Relaxed structures: Fm-3m Au(111) on I-42d AgInTe2(110)

16 cells of Au(111) on 2 of AgInTe2(110), with [2-31] along [1-11]; the film is strained by +2.9% and −3.3% in the plane and +0.2% along its normal. The learned potential PET-MAD placed the film on the substrate, for up to three pairs of terminations. DFT then relaxed up to 6 Å on each side of the interface, with the rest of the substrate held and the rest of the film rigid, and the same atoms of each slab alone.

The interface (Ag20Au80In20Te40), relaxed in r2SCAN+rVV10:
160
Lattice="7.8335 0 0 2.9415 14.8837 0 0 0 48" pbc="T T F"
Te 6.586 6.55 7.435
Te 4.14 13.991 7.435
Te 3.864 2.847 7.936
Te 9.252 10.289 7.936
In 6.213 4.16 8.633
In 3.767 11.602 8.633
Ag 3.363 0.159 8.686
Ag 8.751 7.601 8.686
Ag 5.668 7.149 9.956
Ag 3.222 14.591 9.956
Te 7.849 2.611 10.264
In 2.587 3.719 10.258
Te 2.865 6.512 10.268
Te 5.403 10.053 10.264
In 7.974 11.161 10.258
Te 8.252 13.954 10.268
In 3.917 0 12.509
Te 3.99 2.807 12.529
Ag 6.611 3.721 12.509
Te 6.661 6.496 12.49
In 1.471 7.442 12.509
Te 9.378 10.248 12.529
Ag 4.165 11.163 12.509
Te 4.215 13.938 12.49
In 0 0 14.806
Te 7.907 2.807 14.787
Ag 2.694 3.721 14.806
Te 2.744 6.496 14.826
In 5.388 7.442 14.806
Te 5.461 10.248 14.787
Ag 8.081 11.163 14.806
Te 8.132 13.938 14.826
Ag 3.917 0 17.103
Te 3.967 2.775 17.084
In 6.611 3.721 17.103
Te 6.684 6.527 17.123
Ag 1.471 7.442 17.103
Te 9.355 10.217 17.084
In 4.165 11.163 17.103
Te 4.238 13.969 17.123
Ag 0 0 19.4
Te 7.884 2.775 19.42
In 2.694 3.721 19.4
Te 2.767 6.527 19.38
Ag 5.388 7.442 19.4
Te 5.438 10.217 19.42
In 8.081 11.163 19.4
Te 8.155 13.969 19.38
In 3.917 0 21.697
Te 3.99 2.807 21.716
Ag 6.611 3.721 21.697
Te 6.661 6.496 21.677
In 1.471 7.442 21.697
Te 9.378 10.248 21.716
Ag 4.165 11.163 21.697
Te 4.215 13.938 21.677
In 0 0 23.994
Te 7.907 2.807 23.974
Ag 2.694 3.721 23.994
Te 2.744 6.496 24.013
In 5.388 7.442 23.994
Te 5.461 10.248 23.974
Ag 8.081 11.163 23.994
Te 8.132 13.938 24.013
Ag 9.161 7.614 26.088
Ag 3.902 0.173 26.16
Te 3.886 2.897 26.329
In 6.55 3.747 26.27
Te 9.43 10.336 26.277
In 4.266 11.132 26.339
Te 4.323 13.937 26.271
Te 6.603 6.558 26.38
Te 7.877 2.456 28.376
Te 5.818 10.104 28.436
Te 2.328 6.607 28.525
Te 8.093 14.261 28.521
In 2.607 3.727 28.72
Ag 5.155 7.141 28.677
In 8.509 11.415 28.703
Ag 3.11 14.201 28.698
Au 8.684 7.423 30.776
Au 2.6 12.107 30.778
Au 4.469 0.941 30.897
Au 6.807 2.877 30.89
Au 6.42 5.642 30.865
Au 5.282 11.208 30.908
Au 4.915 13.973 30.889
Au 1.8 1.853 30.983
Au 4.123 3.721 30.951
Au 3.717 6.535 31.032
Au 6.032 8.417 31.033
Au 3.171 9.3 31.037
Au 7.581 13 31.034
Au 1.279 4.654 31.125
Au 8.319 10.191 31.091
Au 7.182 0.07 31.158
Au 5.702 4.034 33.313
Au 2.457 7.737 33.35
Au 4.306 12.389 33.304
Au 1.01 0.315 33.401
Au 6.046 1.26 33.377
Au 3.348 2.165 33.368
Au 8.415 3.086 33.387
Au 2.949 4.963 33.395
Au 7.985 5.898 33.378
Au 5.235 6.817 33.376
Au 7.596 8.671 33.372
Au 4.812 9.607 33.382
Au 9.909 10.558 33.413
Au 7.06 11.469 33.354
Au 9.388 13.312 33.377
Au 6.641 14.259 33.371
Au 2.634 0.606 35.731
Au 7.714 1.536 35.731
Au 4.96 2.467 35.731
Au 2.206 3.397 35.731
Au 7.286 4.327 35.731
Au 4.532 5.257 35.731
Au 1.779 6.187 35.731
Au 6.858 7.118 35.731
Au 4.105 8.048 35.731
Au 9.184 8.978 35.731
Au 6.431 9.909 35.731
Au 3.677 10.839 35.731
Au 8.757 11.769 35.731
Au 6.003 12.699 35.731
Au 3.249 13.629 35.731
Au 8.329 14.56 35.731
Au 4.316 0.916 38.107
Au 1.562 1.846 38.107
Au 6.642 2.776 38.107
Au 3.888 3.706 38.107
Au 1.134 4.637 38.107
Au 6.214 5.567 38.107
Au 3.46 6.497 38.107
Au 8.54 7.427 38.107
Au 5.786 8.358 38.107
Au 3.033 9.288 38.107
Au 8.112 10.218 38.107
Au 5.359 11.148 38.107
Au 2.605 12.079 38.107
Au 7.685 13.009 38.107
Au 4.931 13.939 38.107
Au 10.011 14.869 38.107
Au 0.916 0.301 40.541
Au 5.996 1.232 40.541
Au 3.242 2.162 40.541
Au 8.322 3.092 40.541
Au 5.568 4.022 40.541
Au 2.814 4.953 40.541
Au 7.894 5.883 40.541
Au 5.14 6.813 40.541
Au 2.387 7.743 40.541
Au 7.466 8.674 40.541
Au 4.713 9.604 40.541
Au 9.793 10.534 40.541
Au 7.039 11.464 40.541
Au 4.285 12.394 40.541
Au 9.365 13.325 40.541
Au 6.611 14.255 40.541

The strained slab of Fm-3m Au(111) alone (Au80), relaxed in r2SCAN+rVV10:
80
Lattice="7.8335 0 0 2.9415 14.8837 0 0 0 23.04" pbc="T T F"
Au 7.182 0.019 6.767
Au 4.43 0.95 6.767
Au 1.677 1.879 6.767
Au 6.756 2.81 6.767
Au 4.003 3.74 6.767
Au 1.249 4.67 6.768
Au 6.328 5.601 6.767
Au 3.574 6.532 6.767
Au 8.654 7.462 6.768
Au 5.9 8.392 6.767
Au 3.146 9.322 6.767
Au 8.225 10.252 6.767
Au 5.471 11.182 6.767
Au 2.716 12.113 6.767
Au 7.797 13.042 6.767
Au 5.043 13.972 6.767
Au 1.002 0.344 9.167
Au 6.082 1.275 9.168
Au 3.329 2.205 9.167
Au 8.409 3.135 9.168
Au 5.655 4.066 9.168
Au 2.902 4.996 9.168
Au 7.981 5.926 9.168
Au 5.228 6.857 9.167
Au 2.474 7.787 9.167
Au 7.553 8.717 9.168
Au 4.799 9.647 9.168
Au 9.878 10.577 9.167
Au 7.124 11.508 9.167
Au 4.37 12.438 9.167
Au 9.45 13.368 9.167
Au 6.697 14.298 9.167
Au 2.656 0.659 11.524
Au 7.735 1.589 11.524
Au 4.982 2.519 11.524
Au 2.228 3.449 11.524
Au 7.308 4.38 11.524
Au 4.554 5.31 11.524
Au 1.8 6.24 11.524
Au 6.88 7.17 11.524
Au 4.126 8.1 11.524
Au 9.206 9.031 11.524
Au 6.452 9.961 11.524
Au 3.699 10.891 11.524
Au 8.778 11.821 11.524
Au 6.025 12.752 11.524
Au 3.271 13.682 11.524
Au 8.351 14.612 11.524
Au 7.091 0.038 13.9
Au 4.337 0.968 13.9
Au 1.583 1.899 13.9
Au 6.663 2.829 13.9
Au 3.909 3.759 13.9
Au 1.156 4.689 13.9
Au 6.236 5.619 13.9
Au 3.482 6.55 13.9
Au 8.562 7.48 13.9
Au 5.808 8.41 13.9
Au 3.054 9.34 13.9
Au 8.134 10.271 13.9
Au 5.38 11.201 13.9
Au 2.626 12.131 13.9
Au 7.706 13.061 13.9
Au 4.952 13.991 13.9
Au 0.938 0.354 16.334
Au 6.017 1.284 16.334
Au 3.264 2.214 16.334
Au 8.343 3.145 16.334
Au 5.59 4.075 16.334
Au 2.836 5.005 16.334
Au 7.916 5.935 16.334
Au 5.162 6.865 16.334
Au 2.408 7.796 16.334
Au 7.488 8.726 16.334
Au 4.734 9.656 16.334
Au 9.814 10.586 16.334
Au 7.06 11.517 16.334
Au 4.307 12.447 16.334
Au 9.386 13.377 16.334
Au 6.633 14.307 16.334
